Relaxed structures from a DFT study of MoO2Cl2 adsorbed on fluorinated wurtzite ZnO(10-10), with 11.9 F per nm²

They can include metastable forms and reference structures, such as a clean host or a free molecule. Learned potentials proposed many of the starting structures, and made any amorphous part.

A slab (Cl2F32MoO50Zn64), relaxed in r2SCAN+rVV10 with the first 72 atoms held:
149
Lattice="12.9027 0 0 0 10.3924 0 0 0 34" pbc="T T F"
F 0.228 5.084 5
F 6.679 5.086 5.002
F 0.231 10.291 5
F 6.679 10.28 5.001
F 3.348 4.795 5.56
F 9.8 4.792 5.567
F 3.35 9.99 5.565
F 9.803 9.985 5.575
Zn 5.143 0.086 6.165
Zn 11.598 0.092 6.163
Zn 5.142 5.278 6.165
Zn 11.596 5.282 6.166
Zn 1.609 5.006 6.352
Zn 8.059 5.004 6.354
Zn 1.609 10.204 6.354
Zn 8.057 10.197 6.355
O 4.894 1.881 6.752
O 11.345 1.885 6.753
O 4.891 7.072 6.755
O 11.343 7.074 6.755
F 1.657 1.815 6.924
F 8.106 1.809 6.923
F 1.655 7.01 6.924
F 8.105 7.008 6.924
Zn 6.365 2.623 7.646
Zn 12.816 2.628 7.646
O 0.067 4.546 7.565
O 6.515 4.541 7.564
Zn 6.362 7.818 7.645
Zn 12.815 7.821 7.645
O 0.065 9.74 7.562
O 6.511 9.736 7.564
Zn 3.394 2.386 7.68
Zn 9.843 2.387 7.68
Zn 3.392 7.582 7.68
Zn 9.842 7.583 7.68
F 2.96 4.326 7.984
F 9.396 4.321 7.989
F 2.952 9.521 7.987
F 9.393 9.515 7.994
Zn 0.012 5.168 9.414
Zn 6.463 5.165 9.413
Zn 0.011 10.362 9.412
Zn 6.462 10.361 9.413
O 0.015 1.943 9.505
O 6.466 1.941 9.506
O 0.015 7.141 9.506
O 6.466 7.138 9.506
O 3.229 1.921 9.574
O 9.68 1.92 9.573
O 3.228 7.118 9.574
O 9.68 7.115 9.574
Zn 3.212 5.186 9.766
Zn 9.664 5.185 9.766
Zn 3.213 10.382 9.767
Zn 9.664 10.382 9.767
Zn 1.595 2.583 10.441
Zn 4.875 2.57 10.447
Zn 8.046 2.583 10.441
Zn 11.327 2.569 10.447
Zn 1.595 7.781 10.441
Zn 4.876 7.765 10.447
Zn 8.047 7.78 10.441
Zn 11.326 7.766 10.447
O 1.552 4.545 10.519
O 4.884 4.542 10.481
O 8.002 4.544 10.52
O 11.336 4.541 10.481
O 1.551 9.742 10.519
O 4.884 9.737 10.481
O 8.002 9.741 10.52
O 11.336 9.738 10.481
Zn 11.306 0.017 12.335
O 1.533 1.97 12.311
O 4.881 1.95 12.332
O 8.023 1.955 12.316
Zn 4.931 5.192 12.315
Zn 1.58 5.268 12.328
O 4.87 7.149 12.308
O 8.038 7.097 12.337
O 11.389 7.146 12.329
Zn 4.882 10.378 12.329
Zn 1.546 0.003 12.365
O 11.342 1.992 12.363
Zn 8.071 5.117 12.427
Zn 11.292 5.173 12.381
O 1.542 7.226 12.361
Zn 8.022 10.381 12.386
Zn 3.215 2.652 12.985
Zn 9.689 7.8 13.013
Zn 9.656 2.577 13.146
O 3.235 4.585 13.139
Zn 3.238 7.839 13.078
O 6.43 9.682 13.243
O 9.691 9.744 13.214
O 3.21 9.778 13.197
O 6.444 4.459 13.253
O 0.026 4.589 13.277
Zn 0.021 2.632 13.407
O 9.718 4.526 13.406
Zn 6.455 7.72 13.396
O 12.865 9.798 13.352
Zn 6.469 2.496 13.456
Zn 12.885 7.826 13.475
F 2.949 1.859 14.788
F 9.449 1.588 14.855
F 3.219 7.011 14.882
F 10.095 7.472 14.889
Zn 3.516 5.042 15.003
Zn 12.78 0.284 15.074
Zn 6.292 5.035 15.134
Zn 0.147 5.268 15.066
Zn 6.324 10.243 15.14
Zn 3.408 10.333 15.069
O 6.219 6.95 15.172
Zn 9.68 9.973 15.184
O 6.47 1.746 15.257
O 0.077 2.159 15.338
Zn 9.747 4.651 15.433
O 0.138 7.219 15.383
F 7.948 9.002 15.392
F 7.918 3.993 15.543
F 1.801 4.475 15.738
F 1.616 9.864 15.764
O 4.795 9.595 16.002
O 11.393 9.744 16.043
O 4.824 4.328 16.066
O 11.513 4.922 16.138
Zn 11.25 6.857 16.367
Zn 8.081 2.135 16.539
Zn 1.744 2.541 16.458
Zn 7.638 7.354 16.496
Zn 4.792 7.76 16.488
Zn 5.156 2.542 16.627
Zn 1.377 8.02 16.612
F 9.027 6.107 16.707
Zn 11.822 3.019 16.89
F 9.857 3.071 16.928
F 3.389 1.942 17.234
F 3.026 7.546 17.36
Cl 8.914 0.163 17.546
F 6.675 2.539 17.812
F 0.604 3.342 17.787
F 6.273 7.612 17.779
F 10.699 7.998 17.767
O 11.959 1.175 17.906
Mo 11.654 9.872 17.931
O 0.296 9.075 17.97
Cl 10.905 9.683 20.066

A slab (Cl2F32MoO50Zn64), relaxed in r2SCAN+rVV10 with the first 72 atoms held:
149
Lattice="12.9027 0 0 0 10.3924 0 0 0 34" pbc="T T F"
F 0.228 5.084 5
F 6.679 5.086 5.002
F 0.231 10.291 5
F 6.679 10.28 5.001
F 3.348 4.795 5.56
F 9.8 4.792 5.567
F 3.35 9.99 5.565
F 9.803 9.985 5.575
Zn 5.143 0.086 6.165
Zn 11.598 0.092 6.163
Zn 5.142 5.278 6.165
Zn 11.596 5.282 6.166
Zn 1.609 5.006 6.352
Zn 8.059 5.004 6.354
Zn 1.609 10.204 6.354
Zn 8.057 10.197 6.355
O 4.894 1.881 6.752
O 11.345 1.885 6.753
O 4.891 7.072 6.755
O 11.343 7.074 6.755
F 1.657 1.815 6.924
F 8.106 1.809 6.923
F 1.655 7.01 6.924
F 8.105 7.008 6.924
Zn 6.365 2.623 7.646
Zn 12.816 2.628 7.646
O 0.067 4.546 7.565
O 6.515 4.541 7.564
Zn 6.362 7.818 7.645
Zn 12.815 7.821 7.645
O 0.065 9.74 7.562
O 6.511 9.736 7.564
Zn 3.394 2.386 7.68
Zn 9.843 2.387 7.68
Zn 3.392 7.582 7.68
Zn 9.842 7.583 7.68
F 2.96 4.326 7.984
F 9.396 4.321 7.989
F 2.952 9.521 7.987
F 9.393 9.515 7.994
Zn 0.012 5.168 9.414
Zn 6.463 5.165 9.413
Zn 0.011 10.362 9.412
Zn 6.462 10.361 9.413
O 0.015 1.943 9.505
O 6.466 1.941 9.506
O 0.015 7.141 9.506
O 6.466 7.138 9.506
O 3.229 1.921 9.574
O 9.68 1.92 9.573
O 3.228 7.118 9.574
O 9.68 7.115 9.574
Zn 3.212 5.186 9.766
Zn 9.664 5.185 9.766
Zn 3.213 10.382 9.767
Zn 9.664 10.382 9.767
Zn 1.595 2.583 10.441
Zn 4.875 2.57 10.447
Zn 8.046 2.583 10.441
Zn 11.327 2.569 10.447
Zn 1.595 7.781 10.441
Zn 4.876 7.765 10.447
Zn 8.047 7.78 10.441
Zn 11.326 7.766 10.447
O 1.552 4.545 10.519
O 4.884 4.542 10.481
O 8.002 4.544 10.52
O 11.336 4.541 10.481
O 1.551 9.742 10.519
O 4.884 9.737 10.481
O 8.002 9.741 10.52
O 11.336 9.738 10.481
Zn 4.896 0.006 12.332
O 7.983 1.948 12.305
O 1.555 1.982 12.337
O 11.335 1.955 12.347
Zn 4.923 5.177 12.341
Zn 11.382 5.189 12.328
O 1.563 7.099 12.316
O 4.975 7.152 12.321
O 8.023 7.197 12.341
O 11.341 7.154 12.308
Zn 11.331 10.377 12.348
Zn 1.529 0.02 12.361
O 4.849 1.974 12.367
Zn 1.578 5.122 12.399
Zn 8.06 5.231 12.359
Zn 7.975 10.377 12.388
Zn 9.656 2.61 13.028
Zn 3.248 7.693 12.971
Zn 9.704 7.816 13.083
O 3.222 9.648 13.067
Zn 3.182 2.621 13.17
O 9.711 4.546 13.176
O 9.648 9.758 13.215
O 6.496 4.518 13.27
O 3.297 4.58 13.259
O 12.888 4.556 13.335
O 12.891 9.694 13.286
Zn 6.456 2.555 13.405
Zn 0.006 7.722 13.412
Zn 6.482 7.849 13.433
Zn 0.004 2.584 13.486
O 6.404 9.836 13.457
F 9.29 1.778 14.816
F 3 1.494 14.864
F 9.766 6.981 14.871
F 3.458 7.163 14.883
Zn 3.28 9.925 14.929
Zn 10.088 5.009 15.032
F 1.677 3.737 15.133
Zn 6.535 5.165 15.07
Zn 9.747 10.245 15.11
Zn 3.249 4.957 15.213
O 6.605 7.114 15.238
O 12.855 7.147 15.25
Zn 12.686 10.264 15.159
Zn 6.282 0.228 15.313
O 12.876 1.765 15.258
O 6.46 2.151 15.345
Zn 0.118 5.202 15.274
F 8.295 4.5 15.695
F 1.582 9.46 15.787
F 7.991 9.721 15.92
O 11.481 4.445 16.082
O 4.925 4.964 16.129
O 11.181 9.632 16.063
O 4.762 9.691 16.07
Zn 1.637 2.19 16.409
Zn 4.925 6.943 16.439
Zn 8.126 2.593 16.462
F 1.909 5.706 16.514
Zn 11.356 7.796 16.537
Zn 11.654 2.63 16.641
Zn 7.829 7.784 16.568
Zn 1.425 7.586 16.654
Zn 5.255 3.044 16.808
F 3.383 2.776 17.088
F 9.833 2.199 17.238
F 9.512 7.508 17.332
O 3.399 7.92 17.427
F 6.915 3.486 17.692
F 6.141 7.971 17.692
F 0.322 2.417 17.787
F 12.837 7.775 17.84
Mo 4.174 9.487 17.919
O 2.878 0.151 17.986
Cl 5.963 0.781 18.16
Cl 4.566 9.035 20.1

A slab (Cl2F32MoO50Zn64), relaxed in r2SCAN+rVV10 with the first 72 atoms held:
149
Lattice="12.9027 0 0 0 10.3924 0 0 0 34" pbc="T T F"
F 0.228 5.084 5
F 6.679 5.086 5.002
F 0.231 10.291 5
F 6.679 10.28 5.001
F 3.348 4.795 5.56
F 9.8 4.792 5.567
F 3.35 9.99 5.565
F 9.803 9.985 5.575
Zn 5.143 0.086 6.165
Zn 11.598 0.092 6.163
Zn 5.142 5.278 6.165
Zn 11.596 5.282 6.166
Zn 1.609 5.006 6.352
Zn 8.059 5.004 6.354
Zn 1.609 10.204 6.354
Zn 8.057 10.197 6.355
O 4.894 1.881 6.752
O 11.345 1.885 6.753
O 4.891 7.072 6.755
O 11.343 7.074 6.755
F 1.657 1.815 6.924
F 8.106 1.809 6.923
F 1.655 7.01 6.924
F 8.105 7.008 6.924
Zn 6.365 2.623 7.646
Zn 12.816 2.628 7.646
O 0.067 4.546 7.565
O 6.515 4.541 7.564
Zn 6.362 7.818 7.645
Zn 12.815 7.821 7.645
O 0.065 9.74 7.562
O 6.511 9.736 7.564
Zn 3.394 2.386 7.68
Zn 9.843 2.387 7.68
Zn 3.392 7.582 7.68
Zn 9.842 7.583 7.68
F 2.96 4.326 7.984
F 9.396 4.321 7.989
F 2.952 9.521 7.987
F 9.393 9.515 7.994
Zn 0.012 5.168 9.414
Zn 6.463 5.165 9.413
Zn 0.011 10.362 9.412
Zn 6.462 10.361 9.413
O 0.015 1.943 9.505
O 6.466 1.941 9.506
O 0.015 7.141 9.506
O 6.466 7.138 9.506
O 3.229 1.921 9.574
O 9.68 1.92 9.573
O 3.228 7.118 9.574
O 9.68 7.115 9.574
Zn 3.212 5.186 9.766
Zn 9.664 5.185 9.766
Zn 3.213 10.382 9.767
Zn 9.664 10.382 9.767
Zn 1.595 2.583 10.441
Zn 4.875 2.57 10.447
Zn 8.046 2.583 10.441
Zn 11.327 2.569 10.447
Zn 1.595 7.781 10.441
Zn 4.876 7.765 10.447
Zn 8.047 7.78 10.441
Zn 11.326 7.766 10.447
O 1.552 4.545 10.519
O 4.884 4.542 10.481
O 8.002 4.544 10.52
O 11.336 4.541 10.481
O 1.551 9.742 10.519
O 4.884 9.737 10.481
O 8.002 9.741 10.52
O 11.336 9.738 10.481
Zn 8.011 0.034 12.343
Zn 11.378 0.022 12.322
O 1.566 1.938 12.339
O 4.892 1.949 12.296
O 8.009 1.992 12.326
O 11.349 1.985 12.327
Zn 4.895 5.186 12.317
O 1.55 7.13 12.309
O 11.315 7.149 12.331
O 4.914 7.153 12.338
O 7.995 7.155 12.317
Zn 1.591 5.157 12.394
Zn 8.019 5.19 12.369
Zn 11.363 5.174 12.351
Zn 1.604 10.363 12.408
Zn 4.821 10.376 12.367
Zn 9.66 7.842 13.033
Zn 9.688 2.621 13.066
Zn 3.218 7.695 13.1
Zn 3.209 2.583 13.153
O 3.293 4.55 13.201
O 9.68 4.565 13.216
O 9.686 9.782 13.163
O 6.437 4.55 13.34
O 3.229 9.632 13.32
O 0.003 9.728 13.314
O 6.443 9.732 13.271
Zn 6.424 2.562 13.399
O 0.009 4.597 13.385
Zn 0 7.759 13.383
Zn 6.466 7.774 13.419
Zn 0.032 2.605 13.466
F 3.878 1.555 14.717
F 9.347 7.019 14.823
F 9.459 1.835 14.881
F 1.955 3.203 14.939
F 3.116 6.788 14.853
Zn 9.862 10.279 15.035
Zn 12.64 0.019 15.135
Zn 9.807 5.083 15.093
Zn 6.282 5.379 15.059
Zn 6.496 10.367 15.074
O 6.595 1.917 15.247
O 12.542 1.941 15.235
Zn 3.166 4.802 15.162
O 12.874 7.202 15.241
Zn 3.39 9.979 15.246
Zn 12.782 5.238 15.251
O 6.447 7.259 15.346
F 8.006 4.535 15.785
F 8.178 9.606 15.784
F 1.603 0.123 15.867
O 4.874 4.458 16.117
O 11.243 4.602 16.119
O 11.222 9.665 16.096
O 5.033 10.077 16.262
Zn 7.926 2.589 16.426
Zn 4.934 1.777 16.475
Zn 1.336 2.099 16.498
Zn 1.456 7.457 16.532
Zn 8.071 7.661 16.498
Zn 11.365 2.756 16.619
Zn 11.485 7.877 16.646
F 3.034 8.485 16.713
Zn 5.191 8.232 16.887
Cl 1.661 5.157 16.992
F 3.167 2.084 17.202
F 9.765 7.257 17.289
F 9.54 2.457 17.36
F 6.184 2.87 17.672
F 12.888 2.424 17.812
O 4.719 6.556 17.843
F 0.109 7.886 17.84
F 6.886 8.342 17.846
Mo 5.229 4.894 17.935
Cl 7.325 5.282 18.738
O 4.196 4.201 19.042

A slab (F32O48Zn64), relaxed in r2SCAN+rVV10 with the first 72 atoms held:
144
Lattice="12.9027 0 0 0 10.3924 0 0 0 30" pbc="T T F"
F 0.228 5.084 5
F 6.679 5.086 5.002
F 0.231 10.291 5
F 6.679 10.28 5.001
F 3.348 4.795 5.56
F 9.8 4.792 5.567
F 3.35 9.99 5.565
F 9.803 9.985 5.575
Zn 5.143 0.086 6.165
Zn 11.598 0.092 6.163
Zn 5.142 5.278 6.165
Zn 11.596 5.282 6.166
Zn 1.609 5.006 6.352
Zn 8.059 5.004 6.354
Zn 1.609 10.204 6.354
Zn 8.057 10.197 6.355
O 4.894 1.881 6.752
O 11.345 1.885 6.753
O 4.891 7.072 6.755
O 11.343 7.074 6.755
F 1.657 1.815 6.924
F 8.106 1.809 6.923
F 1.655 7.01 6.924
F 8.105 7.008 6.924
Zn 6.365 2.623 7.646
Zn 12.816 2.628 7.646
O 0.067 4.546 7.565
O 6.515 4.541 7.564
Zn 6.362 7.818 7.645
Zn 12.815 7.821 7.645
O 0.065 9.74 7.562
O 6.511 9.736 7.564
Zn 3.394 2.386 7.68
Zn 9.843 2.387 7.68
Zn 3.392 7.582 7.68
Zn 9.842 7.583 7.68
F 2.96 4.326 7.984
F 9.396 4.321 7.989
F 2.952 9.521 7.987
F 9.393 9.515 7.994
Zn 0.012 5.168 9.414
Zn 6.463 5.165 9.413
Zn 0.011 10.362 9.412
Zn 6.462 10.361 9.413
O 0.015 1.943 9.505
O 6.466 1.941 9.506
O 0.015 7.141 9.506
O 6.466 7.138 9.506
O 3.229 1.921 9.574
O 9.68 1.92 9.573
O 3.228 7.118 9.574
O 9.68 7.115 9.574
Zn 3.212 5.186 9.766
Zn 9.664 5.185 9.766
Zn 3.213 10.382 9.767
Zn 9.664 10.382 9.767
Zn 1.595 2.583 10.441
Zn 4.875 2.57 10.447
Zn 8.046 2.583 10.441
Zn 11.327 2.569 10.447
Zn 1.595 7.781 10.441
Zn 4.876 7.765 10.447
Zn 8.047 7.78 10.441
Zn 11.326 7.766 10.447
O 1.552 4.545 10.519
O 4.884 4.542 10.481
O 8.002 4.544 10.52
O 11.336 4.541 10.481
O 1.551 9.742 10.519
O 4.884 9.737 10.481
O 8.002 9.741 10.52
O 11.336 9.738 10.481
Zn 4.904 0.011 12.337
O 1.563 1.946 12.302
O 4.931 1.974 12.344
O 11.338 1.971 12.304
Zn 11.358 5.177 12.339
O 4.876 7.126 12.317
O 7.994 7.133 12.321
O 1.544 7.167 12.338
O 11.369 7.155 12.326
Zn 8.009 0.012 12.381
Zn 11.304 0.007 12.359
O 8.032 1.971 12.356
Zn 4.909 5.149 12.353
Zn 1.565 5.196 12.368
Zn 8.01 5.152 12.389
Zn 1.527 10.381 12.372
Zn 3.234 2.571 13.026
Zn 3.233 7.829 13.005
Zn 9.665 7.78 13.003
Zn 9.675 2.629 13.181
O 3.218 4.516 13.186
O 9.713 4.6 13.173
O 9.655 9.709 13.226
O 3.218 9.758 13.201
O 0.016 4.546 13.335
O 6.439 9.723 13.312
O 12.875 9.726 13.34
Zn 0.002 2.558 13.376
O 6.442 4.559 13.385
Zn 6.444 7.755 13.393
Zn 12.893 7.769 13.413
Zn 6.506 2.572 13.527
F 10.349 1.586 14.774
F 3.028 6.911 14.792
F 9.846 7.001 14.825
F 3.082 1.82 14.861
F 8.406 3.261 14.968
Zn 3.371 4.883 15.069
Zn 9.637 4.89 15.144
Zn 3.337 10.259 15.083
Zn 12.744 0.06 15.185
O 0.151 1.942 15.217
Zn 12.709 5.085 15.196
Zn 6.326 5.274 15.235
Zn 9.803 10.105 15.152
Zn 6.248 10.246 15.196
O 6.285 1.778 15.317
O 6.354 7.236 15.256
O 0.011 7.062 15.368
F 1.611 9.546 15.84
F 1.618 4.478 15.928
F 8.062 9.592 15.897
O 11.201 4.418 16.054
O 4.845 4.468 16.07
O 11.345 9.57 16.058
O 4.722 9.659 16.128
Zn 1.661 7.555 16.163
Zn 11.225 7.704 16.22
F 8.07 5.427 16.254
Zn 7.822 2.221 16.541
Zn 11.36 2.554 16.478
Zn 1.462 2.462 16.552
Zn 4.963 2.636 16.614
Zn 7.872 7.469 16.597
Zn 4.967 7.857 16.65
F 9.585 1.914 17.173
F 3.172 2.269 17.339
F 3.135 7.376 17.294
F 9.657 7.498 17.317
F 12.845 2.443 17.76
F 6.49 2.566 17.851
F 6.441 7.649 17.882
